Relaxed point defects in Cu3NbTe4 (P-43m)

Each is one defect in a periodic cell, named by the atoms that it adds and removes. Nearby atoms may have rearranged, and its site needn't be the most stable one. Unless it was free, the lattice is the bulk crystal's, which may come from another functional.

One Te vacancy (Cu18Nb6Te23, net moment 2 μB), relaxed in r2SCAN+rVV10:
47
Lattice="-5.9653 -5.9653 5.9653 -11.9306 0 11.9306 -29.8265 0 11.9306" pbc="T T T"
Te -4.399 -1.288 4.047
Cu -8.672 -2.889 5.783
Cu -15.001 -0.104 6.076
Te -10.089 -4.53 7.175
Te -13.291 -1.596 7.502
Cu -11.792 -3.44 8.683
Cu -17.857 -2.93 9.101
Te -10.278 -1.849 10.018
Te -13.457 -4.468 10.278
Te -16.179 -1.489 10.394
Te -22.608 -1.332 10.582
Cu -21.09 -2.976 11.934
Cu -14.482 -2.763 11.905
Nb -17.86 -0.056 11.903
Nb -17.881 -5.795 12.005
Nb -24.383 -0.032 12.093
Te -30.738 -1.1 13.119
Te -16.016 -4.365 13.313
Te -19.515 -1.53 13.4
Te -22.459 -4.354 13.613
Cu -28.33 -1.718 13.768
Te -25.623 -1.485 13.894
Cu -17.768 -3.008 14.608
Cu -20.744 -5.911 14.76
Cu -27.077 -5.84 15.043
Cu -23.992 -2.965 15.248
Te -19.2 -4.403 16.198
Te -28.494 -1.542 16.442
Te -22.348 -1.438 16.465
Te -25.554 -4.46 16.572
Te -32.407 -4.522 17.111
Cu -32.421 -1.989 17.555
Cu -26.997 -2.882 18.034
Te -37.063 -1.506 19.318
Te -28.562 -4.464 19.393
Te -31.397 -1.381 19.73
Cu -38.383 -5.902 20.668
Cu -26.973 -5.944 20.786
Cu -38.627 -0.029 20.889
Cu -37.019 -1.78 21.926
Te -37.16 -4.397 22.341
Te -31.478 -4.458 22.39
Nb -41.615 -5.874 23.722
Cu -38.61 -2.741 23.835
Nb -35.855 -5.944 23.984
Te -40.224 -4.334 25.321
Nb -46.975 -5.737 29.323
